Relaxed structures from a DFT study of these cases:
- cleavage on the (001) plane of VAl3 (I4/mmm); D022 structure
- the (001) surface of VAl3 (I4/mmm); D022 structure, cut between atomic planes 2.06 Å apart, with Al outermost on one side and V and Al on the other

They can include metastable forms, forms that only their symmetry keeps from distorting, and reference structures, such as a clean host or a free molecule. Many lattices were held, and may come from another functional. Learned potentials proposed many of the starting structures, and made any amorphous part.

The crystal (VAl3), relaxed in r2SCAN with the lattice free:
{"group": "I4/mmm", "cell": {"a": 3.742, "c": 8.234}, "sites": [["Al", "2b", 0, 0, 0.5], ["Al", "4d", 0, 0.5, 0.25], ["V", "2a", 0, 0, 0]]}

A slab (12 Al and 4 V atoms), relaxed in r2SCAN with the first 4 atoms held:
16
Lattice="3.7419 0 0 0 3.7419 0 0 0 26.9" pbc="T T F"
Al 1.871 0 12.426
Al 0 1.871 12.426
Al 0 0 14.484
V 1.871 1.871 14.484
Al 0 0 6.047
V 1.871 1.871 6.345
Al 1.871 0 8.279
Al 0 1.871 8.279
Al 1.871 1.871 10.322
V 0 0 10.409
Al 1.871 0 16.519
Al 0 1.871 16.519
V 0 0 18.63
Al 1.871 1.871 18.579
Al 1.871 0 20.623
Al 0 1.871 20.623

A slab (12 Al and 4 V atoms, net moment 0.8 μB), relaxed in r2SCAN with the first 4 atoms held:
16
Lattice="3.7419 0 0 0 3.7419 0 0 0 26.9" pbc="T T F"
Al 1.871 0 12.426
Al 0 1.871 12.426
Al 0 0 14.484
V 1.871 1.871 14.484
Al 0 0 6.095
V 1.871 1.871 6.318
Al 1.871 0 8.304
Al 0 1.871 8.304
Al 1.871 1.871 10.339
V 0 0 10.394
Al 1.871 0 16.525
Al 0 1.871 16.525
V 0 0 18.626
Al 1.871 1.871 18.582
Al 1.871 0 20.623
Al 0 1.871 20.623

The crystal (VAl3), relaxed in PBEsol with the lattice free:
{"group": "I4/mmm", "cell": {"a": 3.74, "c": 8.25}, "sites": [["Al", "2b", 0, 0, 0.5], ["Al", "4d", 0, 0.5, 0.25], ["V", "2a", 0, 0, 0]]}

The crystal (VAl3), relaxed in RPBE with the lattice free:
{"group": "I4/mmm", "cell": {"a": 3.794, "c": 8.362}, "sites": [["Al", "2b", 0, 0, 0.5], ["Al", "4d", 0, 0.5, 0.25], ["V", "2a", 0, 0, 0]]}
